Relaxed structures from a DFT study of Ti(N(CH3)2)2 adsorbed on Si/Ti-terminated Ti5Si3(0001)

They can include metastable forms and reference structures, such as a clean host or a free molecule. Learned potentials proposed many of the starting structures, and made any amorphous part.

A slab (C4H12N2Si36Ti55, net moment 3.7 μB), relaxed in rev-vdW-DF2 with the first 48 atoms held:
109
Lattice="12.894 0 0 -6.447 11.1665 0 0 0 25" pbc="T T F"
Si 6.447 0.807 6
Si 2.525 1.458 6
Si 10.369 1.458 6
Ti 0 1.858 6
Ti 4.838 2.793 6
Ti 8.056 2.793 6
Si 0 4.529 6
Si 3.922 5.18 6
Si 8.972 5.18 6
Ti 6.447 5.58 6
Ti -1.609 6.515 6
Ti 1.609 6.515 6
Si 6.447 8.251 6
Si -2.525 8.902 6
Si 2.525 8.902 6
Ti 0 9.303 6
Ti -4.838 10.237 6
Ti 4.838 10.237 6
Ti 4.298 0 7.276
Ti 8.596 0 7.276
Ti -2.149 3.722 7.276
Ti 2.149 3.722 7.276
Ti -4.298 7.444 7.276
Ti 4.298 7.444 7.276
Ti 1.609 0.929 8.552
Ti 11.285 0.929 8.552
Ti 6.447 1.864 8.552
Si 3.922 2.264 8.552
Si 8.972 2.264 8.552
Si 0 2.915 8.552
Ti 4.838 4.651 8.552
Ti 8.056 4.651 8.552
Ti 0 5.586 8.552
Si -2.525 5.987 8.552
Si 2.525 5.987 8.552
Si 6.447 6.637 8.552
Ti -1.609 8.373 8.552
Ti 1.609 8.373 8.552
Ti 6.447 9.308 8.552
Si -3.922 9.709 8.552
Si 3.922 9.709 8.552
Si 0 10.36 8.552
Ti 4.298 0 9.829
Ti 8.596 0 9.829
Ti -2.149 3.722 9.829
Ti 2.149 3.722 9.829
Ti -4.298 7.444 9.829
Ti 4.298 7.444 9.829
Ti 4.889 2.833 11.004
Si 6.472 0.796 11.126
Si 10.334 1.473 11.101
Ti -0.01 1.829 11.084
Ti 8.043 2.828 11.073
Si -0.008 4.505 11.076
Si 3.897 5.207 11.085
Si 9.007 5.204 11.092
Ti 6.452 5.563 11.07
Ti -1.579 6.533 11.076
Ti 1.582 6.532 11.088
Si 6.449 8.224 11.092
Si -2.56 8.903 11.075
Si 2.555 8.918 11.1
Ti 0 9.278 11.104
Ti -4.864 10.263 11.08
Ti 4.858 10.251 11.07
Si 2.555 1.492 11.192
Ti -2.101 11.13 12.397
Ti -2.136 3.722 12.541
Ti 2.096 3.791 12.511
Ti -4.294 7.439 12.54
Ti 4.307 7.434 12.546
Ti 2.142 11.156 12.55
Si 3.9 2.266 13.36
Ti 4.9 4.625 13.433
Ti 6.454 9.366 13.438
Ti 11.322 0.905 13.456
Ti 8.09 4.662 13.47
Ti 0.02 5.58 13.468
Ti -1.612 8.381 13.473
Ti 1.62 8.36 13.472
Si 8.964 2.263 13.648
Si -3.901 9.716 13.631
Ti 6.414 1.86 13.657
Si 0.002 2.879 13.7
Si -2.482 6.004 13.671
Si 2.525 6.005 13.709
Si 6.46 6.619 13.673
Si 3.952 9.716 13.674
Si 0 10.308 13.704
Ti 1.688 0.95 13.784
H 6.38 3.543 14.763
Ti 4.314 0.363 14.989
N 5.83 1.619 15.749
N 2.428 0.898 15.817
H 2.69 3.017 15.827
C 5.902 3.05 15.78
H 4.928 3.559 15.904
H -4.453 10.047 16.36
C 2.397 2.207 16.508
H 6.625 3.432 16.518
H 7.788 1.29 16.568
H 0.255 11.056 16.602
C 6.74 0.983 16.726
C -4.557 11.064 16.762
H 1.377 2.431 16.87
H 0.815 0.075 16.959
H 3.072 2.207 17.389
H -4.031 11.12 17.736
H 6.438 1.236 17.758

A slab (C4H12N2Si36Ti55, net moment 2.1 μB), relaxed in rev-vdW-DF2 with the first 48 atoms held:
109
Lattice="12.894 0 0 -6.447 11.1665 0 0 0 25" pbc="T T F"
Si 6.447 0.807 6
Si 2.525 1.458 6
Si 10.369 1.458 6
Ti 0 1.858 6
Ti 4.838 2.793 6
Ti 8.056 2.793 6
Si 0 4.529 6
Si 3.922 5.18 6
Si 8.972 5.18 6
Ti 6.447 5.58 6
Ti -1.609 6.515 6
Ti 1.609 6.515 6
Si 6.447 8.251 6
Si -2.525 8.902 6
Si 2.525 8.902 6
Ti 0 9.303 6
Ti -4.838 10.237 6
Ti 4.838 10.237 6
Ti 4.298 0 7.276
Ti 8.596 0 7.276
Ti -2.149 3.722 7.276
Ti 2.149 3.722 7.276
Ti -4.298 7.444 7.276
Ti 4.298 7.444 7.276
Ti 1.609 0.929 8.552
Ti 11.285 0.929 8.552
Ti 6.447 1.864 8.552
Si 3.922 2.264 8.552
Si 8.972 2.264 8.552
Si 0 2.915 8.552
Ti 4.838 4.651 8.552
Ti 8.056 4.651 8.552
Ti 0 5.586 8.552
Si -2.525 5.987 8.552
Si 2.525 5.987 8.552
Si 6.447 6.637 8.552
Ti -1.609 8.373 8.552
Ti 1.609 8.373 8.552
Ti 6.447 9.308 8.552
Si -3.922 9.709 8.552
Si 3.922 9.709 8.552
Si 0 10.36 8.552
Ti 4.298 0 9.829
Ti 8.596 0 9.829
Ti -2.149 3.722 9.829
Ti 2.149 3.722 9.829
Ti -4.298 7.444 9.829
Ti 4.298 7.444 9.829
Ti 6.45 5.519 11.038
Si 6.446 0.767 11.093
Si 2.549 1.479 11.093
Si 10.342 1.471 11.091
Ti -0.003 1.839 11.07
Ti 4.867 2.789 11.081
Ti 8.039 2.797 11.067
Si -0.003 4.5 11.093
Si 3.893 5.17 11.14
Si 9.004 5.189 11.071
Ti -1.587 6.533 11.092
Ti 1.582 6.534 11.082
Si -2.551 8.924 11.088
Si 2.547 8.931 11.077
Ti 0 9.271 11.079
Ti -4.863 10.261 11.083
Ti 4.872 10.25 11.077
Si 6.459 8.209 11.177
Ti 4.269 7.427 12.411
Ti 4.285 0.01 12.541
Ti 2.14 3.725 12.546
Ti 10.735 3.731 12.54
Ti -4.24 7.442 12.52
Ti 2.138 11.163 12.534
Ti 11.332 0.895 13.435
Ti 8.027 4.587 13.403
Ti 1.579 0.919 13.459
Ti 6.449 1.88 13.455
Ti -0.023 5.583 13.462
Si 6.452 6.6 13.467
Ti -1.635 8.373 13.475
Ti 1.601 8.392 13.463
Si 2.461 6.04 13.633
Si 3.911 9.69 13.62
Si 3.941 2.283 13.686
Si 8.961 2.256 13.667
Si -0.012 2.885 13.675
Ti 4.776 4.697 13.732
Si -2.505 5.991 13.715
Si -3.961 9.726 13.679
Si -0.016 10.332 13.667
Ti 6.421 9.221 13.77
Ti 4.568 7.293 15.039
N 4.602 5.322 15.816
N 5.976 8.661 15.829
H 7.711 7.413 15.887
H 6.723 5.197 16.049
H 2.493 5.182 16.138
H 4.393 10.001 16.35
C 7.167 8.12 16.527
C 3.435 4.896 16.623
C 5.802 4.904 16.573
H 5.814 3.807 16.713
C 5.362 9.656 16.736
H 3.432 3.798 16.75
H -5.035 8.938 16.794
H 6.013 10.544 16.849
H 6.876 7.609 17.465
H 3.47 5.352 17.632
H 5.818 5.367 17.58
H 5.213 9.224 17.746

A slab (C4H12N2Si36Ti55, net moment 2.4 μB), relaxed in rev-vdW-DF2 with the first 48 atoms held:
109
Lattice="12.894 0 0 -6.447 11.1665 0 0 0 25" pbc="T T F"
Si 6.447 0.807 6
Si 2.525 1.458 6
Si 10.369 1.458 6
Ti 0 1.858 6
Ti 4.838 2.793 6
Ti 8.056 2.793 6
Si 0 4.529 6
Si 3.922 5.18 6
Si 8.972 5.18 6
Ti 6.447 5.58 6
Ti -1.609 6.515 6
Ti 1.609 6.515 6
Si 6.447 8.251 6
Si -2.525 8.902 6
Si 2.525 8.902 6
Ti 0 9.303 6
Ti -4.838 10.237 6
Ti 4.838 10.237 6
Ti 4.298 0 7.276
Ti 8.596 0 7.276
Ti -2.149 3.722 7.276
Ti 2.149 3.722 7.276
Ti -4.298 7.444 7.276
Ti 4.298 7.444 7.276
Ti 1.609 0.929 8.552
Ti 11.285 0.929 8.552
Ti 6.447 1.864 8.552
Si 3.922 2.264 8.552
Si 8.972 2.264 8.552
Si 0 2.915 8.552
Ti 4.838 4.651 8.552
Ti 8.056 4.651 8.552
Ti 0 5.586 8.552
Si -2.525 5.987 8.552
Si 2.525 5.987 8.552
Si 6.447 6.637 8.552
Ti -1.609 8.373 8.552
Ti 1.609 8.373 8.552
Ti 6.447 9.308 8.552
Si -3.922 9.709 8.552
Si 3.922 9.709 8.552
Si 0 10.36 8.552
Ti 4.298 0 9.829
Ti 8.596 0 9.829
Ti -2.149 3.722 9.829
Ti 2.149 3.722 9.829
Ti -4.298 7.444 9.829
Ti 4.298 7.444 9.829
Ti -0.009 9.241 11.007
Si 2.542 1.478 11.078
Si 10.347 1.49 11.086
Ti -0.001 1.825 11.073
Ti 4.856 2.819 11.079
Ti 8.02 2.804 11.076
Si -0.002 4.487 11.088
Si 3.892 5.207 11.099
Si 8.996 5.191 11.091
Ti 6.447 5.559 11.07
Ti -1.591 6.519 11.071
Ti 1.57 6.51 11.072
Si 6.449 8.22 11.101
Si -2.562 8.909 11.087
Si 2.546 8.882 11.119
Ti -4.867 10.255 11.089
Ti 4.859 10.253 11.105
Si 6.428 0.765 11.197
Ti 2.197 11.126 12.382
Ti 4.199 0.003 12.513
Ti -2.134 3.733 12.537
Ti 2.157 3.72 12.539
Ti -4.286 7.439 12.548
Ti 4.307 7.464 12.552
Ti 8.019 4.604 13.44
Ti -1.555 8.335 13.437
Si -0.028 10.398 13.367
Ti 1.613 0.909 13.466
Ti 11.3 0.922 13.473
Ti 4.86 4.634 13.459
Ti 0.009 5.556 13.465
Ti 6.457 9.3 13.478
Si 9.018 2.209 13.597
Si 2.522 6.005 13.646
Si 3.946 2.268 13.68
Si 0.011 2.877 13.67
Si -2.503 5.988 13.68
Si 6.456 6.598 13.676
Ti 1.595 8.428 13.655
Si -3.944 9.696 13.718
Si 3.964 9.741 13.714
Ti 6.483 1.822 13.771
H 0.151 7.592 14.748
Ti 1.832 11.036 14.977
H 6.62 3.307 15.158
N 1.499 9.079 15.742
N 6.894 1.232 15.826
C 0.327 8.258 15.768
H -0.628 8.806 15.893
C 6.964 2.646 16.092
H -0.828 10.751 16.218
H 7.976 3.012 16.318
H 4.868 1.151 16.532
H 0.385 7.438 16.502
C 5.815 0.59 16.609
H 2.824 7.595 16.558
H 3.42 9.263 16.612
C 2.517 8.643 16.723
H 6.247 2.969 16.863
H 6.104 0.514 17.673
H 2.136 8.753 17.753

A slab (C4H12N2Si36Ti55, net moment 2 μB), relaxed in rev-vdW-DF2 with the first 48 atoms held:
109
Lattice="12.894 0 0 -6.447 11.1665 0 0 0 25" pbc="T T F"
Si 6.447 0.807 6
Si 2.525 1.458 6
Si 10.369 1.458 6
Ti 0 1.858 6
Ti 4.838 2.793 6
Ti 8.056 2.793 6
Si 0 4.529 6
Si 3.922 5.18 6
Si 8.972 5.18 6
Ti 6.447 5.58 6
Ti -1.609 6.515 6
Ti 1.609 6.515 6
Si 6.447 8.251 6
Si -2.525 8.902 6
Si 2.525 8.902 6
Ti 0 9.303 6
Ti -4.838 10.237 6
Ti 4.838 10.237 6
Ti 4.298 0 7.276
Ti 8.596 0 7.276
Ti -2.149 3.722 7.276
Ti 2.149 3.722 7.276
Ti -4.298 7.444 7.276
Ti 4.298 7.444 7.276
Ti 1.609 0.929 8.552
Ti 11.285 0.929 8.552
Ti 6.447 1.864 8.552
Si 3.922 2.264 8.552
Si 8.972 2.264 8.552
Si 0 2.915 8.552
Ti 4.838 4.651 8.552
Ti 8.056 4.651 8.552
Ti 0 5.586 8.552
Si -2.525 5.987 8.552
Si 2.525 5.987 8.552
Si 6.447 6.637 8.552
Ti -1.609 8.373 8.552
Ti 1.609 8.373 8.552
Ti 6.447 9.308 8.552
Si -3.922 9.709 8.552
Si 3.922 9.709 8.552
Si 0 10.36 8.552
Ti 4.298 0 9.829
Ti 8.596 0 9.829
Ti -2.149 3.722 9.829
Ti 2.149 3.722 9.829
Ti -4.298 7.444 9.829
Ti 4.298 7.444 9.829
Ti 4.893 10.266 11.033
Si 6.432 0.773 11.077
Si 2.559 1.478 11.093
Si 10.362 1.488 11.144
Ti 0.017 1.836 11.082
Ti 4.864 2.811 11.081
Ti 8.028 2.806 11.082
Si -0.005 4.5 11.092
Si 3.888 5.195 11.09
Si 8.994 5.196 11.094
Ti 6.442 5.553 11.094
Ti -1.596 6.527 11.072
Ti 1.575 6.529 11.08
Si 6.455 8.22 11.071
Si -2.551 8.92 11.092
Ti 0.007 9.266 11.08
Ti -4.851 10.252 11.066
Si 2.567 8.914 11.171
Ti 8.597 0.025 12.411
Ti 4.297 0.015 12.536
Ti -2.15 3.732 12.544
Ti 2.135 3.728 12.541
Ti 4.331 7.407 12.523
Ti 8.582 7.446 12.54
Ti -1.56 8.35 13.435
Ti 6.491 9.36 13.408
Ti 1.593 0.918 13.454
Ti 6.428 1.869 13.461
Ti 4.822 4.674 13.476
Ti 8.043 4.668 13.463
Ti -0.009 5.617 13.458
Si 3.969 9.733 13.47
Si 8.9 2.288 13.621
Si 0.006 10.371 13.618
Ti 11.228 0.969 13.731
Si 3.938 2.293 13.671
Si -0.002 2.894 13.69
Si -2.507 6.012 13.677
Si 2.488 6.018 13.668
Si 6.452 6.615 13.717
Si -3.918 9.722 13.662
Ti 1.674 8.453 13.762
Ti 2.396 11.047 15.036
N 10.594 0.793 15.811
N 2.04 9.136 15.802
H 3.83 8 15.85
H 9.726 2.724 16.11
H 5.242 10.145 16.071
H 0.671 10.666 16.449
C 3.01 8.287 16.521
C 10.409 2.027 16.61
C 5.08 11.106 16.577
H 12.507 0.44 16.699
H 0.069 9.041 16.673
C 1.006 9.624 16.72
H 11.376 2.543 16.756
H 2.526 7.363 16.883
H 3.432 8.818 17.396
H 10.001 1.786 17.612
H 4.686 10.902 17.593
H 1.373 9.653 17.761

A slab (C4H12N2Si36Ti55, net moment 3.5 μB), relaxed in rev-vdW-DF2 with the first 48 atoms held:
109
Lattice="12.894 0 0 -6.447 11.1665 0 0 0 25" pbc="T T F"
Si 6.447 0.807 6
Si 2.525 1.458 6
Si 10.369 1.458 6
Ti 0 1.858 6
Ti 4.838 2.793 6
Ti 8.056 2.793 6
Si 0 4.529 6
Si 3.922 5.18 6
Si 8.972 5.18 6
Ti 6.447 5.58 6
Ti -1.609 6.515 6
Ti 1.609 6.515 6
Si 6.447 8.251 6
Si -2.525 8.902 6
Si 2.525 8.902 6
Ti 0 9.303 6
Ti -4.838 10.237 6
Ti 4.838 10.237 6
Ti 4.298 0 7.276
Ti 8.596 0 7.276
Ti -2.149 3.722 7.276
Ti 2.149 3.722 7.276
Ti -4.298 7.444 7.276
Ti 4.298 7.444 7.276
Ti 1.609 0.929 8.552
Ti 11.285 0.929 8.552
Ti 6.447 1.864 8.552
Si 3.922 2.264 8.552
Si 8.972 2.264 8.552
Si 0 2.915 8.552
Ti 4.838 4.651 8.552
Ti 8.056 4.651 8.552
Ti 0 5.586 8.552
Si -2.525 5.987 8.552
Si 2.525 5.987 8.552
Si 6.447 6.637 8.552
Ti -1.609 8.373 8.552
Ti 1.609 8.373 8.552
Ti 6.447 9.308 8.552
Si -3.922 9.709 8.552
Si 3.922 9.709 8.552
Si 0 10.36 8.552
Ti 4.298 0 9.829
Ti 8.596 0 9.829
Ti -2.149 3.722 9.829
Ti 2.149 3.722 9.829
Ti -4.298 7.444 9.829
Ti 4.298 7.444 9.829
Ti 7.996 2.818 10.996
Si 6.435 0.775 11.086
Si 2.548 1.474 11.093
Ti -0.012 1.822 11.086
Ti 4.85 2.808 11.069
Si 0.018 4.5 11.072
Si 3.882 5.2 11.092
Si 8.97 5.207 11.134
Ti 6.423 5.553 11.076
Ti -1.589 6.527 11.104
Ti 1.579 6.535 11.077
Si 6.451 8.217 11.099
Si -2.554 8.921 11.101
Si 2.553 8.911 11.079
Ti 0 9.272 11.091
Ti -4.857 10.249 11.071
Ti 4.868 10.248 11.082
Si 10.322 1.469 11.187
Ti -2.135 3.771 12.396
Ti 4.306 0.011 12.546
Ti 2.146 3.729 12.542
Ti -4.295 7.449 12.55
Ti 4.295 7.456 12.54
Ti 2.112 11.096 12.513
Ti 1.56 0.907 13.439
Ti 6.436 1.933 13.439
Si 8.972 2.253 13.356
Ti 4.814 4.674 13.469
Ti -0.006 5.587 13.468
Ti -1.603 8.388 13.472
Ti 1.609 8.395 13.469
Ti 6.452 9.354 13.455
Si -0.013 2.921 13.639
Si 3.929 2.285 13.67
Ti 8.064 4.633 13.664
Si -2.486 6.008 13.684
Si 2.49 6.015 13.67
Si 6.448 6.634 13.656
Si -3.941 9.732 13.675
Si 3.955 9.733 13.688
Si -0.015 10.348 13.714
Ti 11.225 0.996 13.776
H 6.628 3.755 14.755
Ti 10.443 3.591 14.985
N 8.576 4.225 15.749
H 8.98 0.588 15.791
N 10.801 1.67 15.778
C 7.304 3.57 15.773
H 7.353 2.469 15.874
C 9.739 0.944 16.5
H -0.866 3.304 16.48
H 6.61 3.99 16.518
H -3.274 5.863 16.59
H 7.86 6.082 16.562
H -0.126 1.731 16.651
C -1.112 2.22 16.713
C 8.66 5.338 16.72
H 10.153 0.063 17.021
H 9.251 1.594 17.256
H 11.414 2.196 17.752
H 8.601 4.954 17.754
